Relaxed structures: P42/mnm IrO2(100) on Fd-3m Si(110)

3 cells of IrO2(100) on 2 of Si(110), with [01-1] along [001]; the film is strained by −0.7% and −0.8% in the plane and +1.1% along its normal. The learned potential PET-MAD placed the film on the substrate, for up to three pairs of terminations. DFT then relaxed up to 6 Å on each side of the interface, with the rest of the substrate held and the rest of the film rigid, and the same atoms of each slab alone.

The interface (4 H, 18 Ir, 36 O and 48 Si atoms), relaxed in r2SCAN+rVV10:
106
Lattice="0 5.431 0 -7.6806 0 0 0 0 50.4" pbc="T T F"
H -7.673 2.223 6.922
H -3.832 2.223 6.922
H -5.749 4.58 6.922
H -1.909 4.58 6.922
Si -5.753 0.02 8.137
Si -1.913 0.02 8.137
Si -7.672 1.355 8.138
Si -3.832 1.355 8.138
Si -7.675 2.723 10.038
Si -3.835 2.723 10.038
Si -5.754 4.077 10.037
Si -1.914 4.077 10.037
Si -5.758 0.004 11.952
Si -1.918 0.004 11.952
Si -7.677 1.359 11.95
Si -3.836 1.359 11.95
Si -3.84 2.716 13.865
Si 0 2.716 13.865
Si -5.76 4.073 13.865
Si -1.92 4.073 13.865
Si -5.76 0 15.785
Si -1.92 0 15.785
Si -3.84 1.358 15.785
Si 0 1.358 15.785
Si -3.84 2.716 17.705
Si 0 2.716 17.705
Si -5.76 4.073 17.705
Si -1.92 4.073 17.705
Si -5.76 0 19.625
Si -1.92 0 19.625
Si -3.84 1.358 19.625
Si 0 1.358 19.625
Si -3.84 2.716 21.546
Si 0 2.716 21.546
Si -5.76 4.073 21.546
Si -1.92 4.073 21.546
Si -5.76 0 23.466
Si -1.92 0 23.466
Si -3.84 1.358 23.466
Si 0 1.358 23.466
Si -3.864 2.749 25.344
Si -1.907 4.022 25.308
Si -7.647 2.69 25.446
Si -5.767 4.097 25.431
Si -1.931 0.075 27.073
Si -3.878 1.392 27.228
Si -7.654 1.291 27.376
Si -5.707 5.385 27.422
Si -1.888 4.08 28.842
Si -3.602 2.635 29.203
Si -0.647 2.202 29.467
Si -5.535 5.054 29.828
O -4.484 0.886 30.318
O -7.036 2.876 30.295
O -1.671 4.877 30.274
Ir -2.407 1.163 30.962
Ir -5.084 2.829 31.025
Ir -7.502 4.733 31.089
O -0.643 0.938 31.915
O -3.284 2.709 31.919
O -5.804 4.389 32.069
O -5.831 1.76 32.597
O -0.761 3.58 32.561
O -3.253 5.405 32.567
Ir -5.038 0.147 33.429
Ir -7.634 1.972 33.403
Ir -2.524 3.763 33.385
O -1.745 2.142 34.236
O -6.852 0.343 34.256
O -4.285 3.968 34.274
O -4.294 1.26 34.82
O -6.865 3.051 34.824
O -1.742 4.852 34.805
Ir -2.515 1.047 35.659
Ir -5.078 2.862 35.666
Ir -7.638 4.669 35.657
O -0.741 0.845 36.524
O -3.301 2.656 36.524
O -5.861 4.466 36.524
O -5.862 1.753 37.067
O -0.741 3.563 37.067
O -3.302 5.373 37.067
Ir -5.081 0.145 37.925
Ir -7.642 1.956 37.925
Ir -2.521 3.766 37.925
O -6.862 0.343 38.792
O -1.742 2.153 38.792
O -4.302 3.964 38.792
O -4.303 1.247 39.339
O -6.864 3.058 39.339
O -1.743 4.868 39.339
Ir -2.517 1.059 40.204
Ir -5.077 2.869 40.204
Ir -7.637 4.679 40.204
O -0.719 0.887 41.043
O -3.279 2.698 41.043
O -5.839 4.508 41.043
O -5.85 1.781 41.617
O -0.73 3.591 41.617
O -3.29 5.402 41.617
Ir -5.104 0.122 42.474
Ir -7.664 1.932 42.474
Ir -2.544 3.742 42.474
O -6.691 0.592 43.487
O -1.571 2.402 43.487
O -4.131 4.213 43.487

The strained slab of P42/mnm IrO2(100) alone (18 Ir and 36 O atoms), relaxed in r2SCAN+rVV10:
54
Lattice="0 5.431 0 -7.6806 0 0 0 0 26.88" pbc="T T F"
O -4.193 1.393 6.845
O -6.752 3.204 6.845
O -1.632 5.014 6.845
Ir -2.518 1.046 7.77
Ir -5.078 2.856 7.77
Ir -7.638 4.666 7.77
O -0.688 0.916 8.585
O -3.248 2.727 8.586
O -5.808 4.537 8.585
O -3.233 0.028 9.247
O -5.793 1.838 9.247
O -0.673 3.649 9.247
Ir -5.059 0.163 10.033
Ir -7.62 1.973 10.033
Ir -2.499 3.784 10.033
O -6.849 0.35 10.886
O -1.729 2.16 10.886
O -4.289 3.97 10.886
O -4.284 1.261 11.462
O -6.845 3.071 11.462
O -1.724 4.882 11.462
Ir -2.501 1.067 12.311
Ir -5.061 2.877 12.311
Ir -7.621 4.688 12.311
O -0.721 0.867 13.169
O -3.281 2.677 13.169
O -5.842 4.488 13.169
O -5.842 1.774 13.713
O -0.722 3.585 13.713
O -3.282 5.395 13.713
Ir -5.062 0.167 14.571
Ir -7.622 1.977 14.571
Ir -2.501 3.788 14.571
O -6.842 0.365 15.438
O -1.722 2.175 15.438
O -4.282 3.985 15.438
O -4.284 1.269 15.985
O -6.844 3.079 15.985
O -1.723 4.89 15.985
Ir -2.497 1.081 16.85
Ir -5.058 2.891 16.85
Ir -7.618 4.701 16.85
O -0.699 0.909 17.689
O -3.259 2.719 17.689
O -5.819 4.53 17.689
O -5.83 1.803 18.262
O -0.71 3.613 18.262
O -3.27 5.423 18.262
Ir -5.084 0.143 19.12
Ir -7.644 1.954 19.12
Ir -2.524 3.764 19.12
O -6.672 0.614 20.133
O -1.551 2.424 20.133
O -4.111 4.235 20.133
